Relaxed crystal structures

Y4CuFe3O12 (P-1), relaxed in r2SCAN+U:
{"group": "P-1", "cell": {"a": 5.265, "b": 5.587, "c": 7.581, "alpha": 89.66, "beta": 90.21, "gamma": 89.96}, "sites": [["Y", "2i", 0.9793, 0.0685, 0.2471], ["Y", "2i", 0.5173, 0.572, 0.2466], ["Cu", "1d", 0.5, 0, 0], ["Fe", "1c", 0, 0.5, 0], ["Fe", "1f", 0.5, 0, 0.5], ["Fe", "1g", 0, 0.5, 0.5], ["O", "2i", 0.109, 0.4612, 0.2492], ["O", "2i", 0.3899, 0.9628, 0.2496], ["O", "2i", 0.6947, 0.304, 0.0537], ["O", "2i", 0.1936, 0.1983, 0.9447], ["O", "2i", 0.6919, 0.3046, 0.4422], ["O", "2i", 0.1929, 0.1951, 0.5579]]}

Y5Fe2O12 (C2), relaxed in r2SCAN+U:
{"group": "C2", "cell": {"a": 12.111, "b": 5.788, "c": 7.186, "beta": 107.3}, "sites": [["Y", "4c", 0.3077, 0, 0.1673], ["Y", "4c", 0.3053, -0.0018, 0.6417], ["Y", "2b", 0, 0.0084, 0.5], ["Fe", "2a", 0, 0.2459, 0], ["Fe", "2a", 0, 0.7609, 0], ["O", "4c", 0.1599, 0.2626, 0.0782], ["O", "4c", 0.1567, 0.7435, 0.0768], ["O", "4c", 0.3488, 0.2513, 0.4239], ["O", "4c", 0.3445, 0.7513, 0.4215], ["O", "4c", 0.5001, 0.9872, 0.1803], ["O", "4c", 0.0015, 0.0185, 0.1789]]}

Y4Fe3O12 (C2), relaxed in r2SCAN+U:
{"group": "C2", "cell": {"a": 11.815, "b": 5.751, "c": 7.07, "beta": 108.05}, "sites": [["Y", "4c", 0.3137, 0, 0.174], ["Y", "4c", 0.3018, 0.9991, 0.6403], ["Fe", "2a", 0, 0.2424, 0], ["Fe", "2a", 0, 0.7648, 0], ["Fe", "2b", 0, 0.0102, 0.5], ["O", "4c", 0.1633, 0.2612, 0.0831], ["O", "4c", 0.1607, 0.7436, 0.0826], ["O", "4c", 0.3613, 0.2628, 0.4363], ["O", "4c", 0.3586, 0.7415, 0.434], ["O", "4c", 0.5021, 0.9868, 0.18], ["O", "4c", -0.0002, 0.0146, 0.1862]]}

Y2FeO5 (C2), relaxed in r2SCAN+U:
{"group": "C2", "cell": {"a": 11.342, "b": 5.858, "c": 7.999, "beta": 129.44}, "sites": [["Y", "4c", 0.1377, 0.0081, 0.4655], ["Y", "4c", 0.3284, 0, 0.244], ["Fe", "2a", 0, 0.255, 0], ["Fe", "2a", 0, 0.7394, 0], ["O", "2b", 0, 0.2554, 0.5], ["O", "2b", 0, 0.75, 0.5], ["O", "4c", 0.0739, 0.0219, 0.9204], ["O", "4c", 0.4244, 0.9819, 0.0717], ["O", "4c", 0.1856, 0.2446, 0.2787], ["O", "4c", 0.1938, 0.7695, 0.2941]]}

Y4Fe3O12 (P-1), relaxed in r2SCAN+U:
{"group": "P-1", "cell": {"a": 5.177, "b": 5.678, "c": 7.529, "alpha": 89.65, "beta": 91.4, "gamma": 89.71}, "sites": [["Y", "2i", 0.964, 0.0799, 0.2303], ["Y", "2i", 0.5214, 0.6036, 0.2279], ["Fe", "1c", 0, 0.5, 0], ["Fe", "1f", 0.5, 0, 0.5], ["Fe", "1g", 0, 0.5, 0.5], ["O", "2i", 0.1158, 0.4663, 0.2673], ["O", "2i", 0.3769, 0.9734, 0.2755], ["O", "2i", 0.7062, 0.3375, 0.0468], ["O", "2i", 0.1612, 0.2158, 0.9544], ["O", "2i", 0.7086, 0.3206, 0.4295], ["O", "2i", 0.2087, 0.1836, 0.5693]]}

Y4CuFe2O12 (P-1), relaxed in r2SCAN+U:
{"group": "P-1", "cell": {"a": 5.164, "b": 5.784, "c": 7.325, "alpha": 89.26, "beta": 91.77, "gamma": 87.86}, "sites": [["Y", "2i", 0.9655, 0.0814, 0.2381], ["Y", "2i", 0.5167, 0.6159, 0.2329], ["Fe", "1c", 0, 0.5, 0], ["Cu", "1f", 0.5, 0, 0.5], ["Fe", "1g", 0, 0.5, 0.5], ["O", "2i", 0.1151, 0.4621, 0.249], ["O", "2i", 0.3845, 0.9792, 0.2656], ["O", "2i", 0.709, 0.3453, 0.0507], ["O", "2i", 0.1555, 0.2179, 0.9486], ["O", "2i", 0.7142, 0.3415, 0.4394], ["O", "2i", 0.1967, 0.1834, 0.5578]]}

Y5Fe2O12 (C2/m), relaxed in r2SCAN+U:
{"group": "C2/m", "cell": {"a": 12.111, "b": 5.782, "c": 7.199, "beta": 107.32}, "sites": [["Y", "4i", 0.3076, 0, 0.1675], ["Y", "4i", 0.3054, 0, 0.6414], ["Y", "2c", 0, 0, 0.5], ["Fe", "4g", 0, 0.2425, 0], ["O", "8j", 0.1581, 0.2595, 0.0773], ["O", "8j", 0.3463, 0.2499, 0.4224], ["O", "4i", 0.5001, 0, 0.1806], ["O", "4i", 0.0016, 0, 0.1802]]}
